Relaxed crystal structures

TiTa4Nb4 (I4/mmm), relaxed in r2SCAN:
{"group": "I4/mmm", "cell": {"a": 9.88, "c": 3.305}, "sites": [["Ti", "2a", 0, 0, 0], ["Ta", "8h", 0.3333, 0.3333, 0], ["Nb", "8i", 0.3321, 0, 0]]}

TaNiAs (Pnma), relaxed in r2SCAN:
{"group": "Pnma", "cell": {"a": 6.301, "b": 3.664, "c": 7.289}, "sites": [["Ta", "4c", 0.0151, 0.25, 0.161], ["Ni", "4c", 0.1654, 0.25, 0.5788], ["As", "4c", 0.2937, 0.25, 0.8815]]}

TaNiAs (Pnma), relaxed in PBEsol:
{"group": "Pnma", "cell": {"a": 6.248, "b": 3.671, "c": 7.229}, "sites": [["Ta", "4c", 0.0152, 0.25, 0.1639], ["Ni", "4c", 0.1656, 0.25, 0.5775], ["As", "4c", 0.2923, 0.25, 0.8824]]}

Ta4GaB (P4/mcc), relaxed in r2SCAN:
{"group": "P4/mcc", "cell": {"a": 6.041, "c": 4.987}, "sites": [["Ta", "8m", 0.1829, 0.36, 0], ["Ga", "2a", 0, 0, 0.25], ["B", "2c", 0.5, 0.5, 0.25]]}

Ta2Nb2Ru (I4/mmm), relaxed in r2SCAN:
{"group": "I4/mmm", "cell": {"a": 3.216, "c": 16.413}, "sites": [["Ta", "4e", 0, 0, 0.4036], ["Nb", "4e", 0, 0, 0.2004], ["Ru", "2a", 0, 0, 0]]}
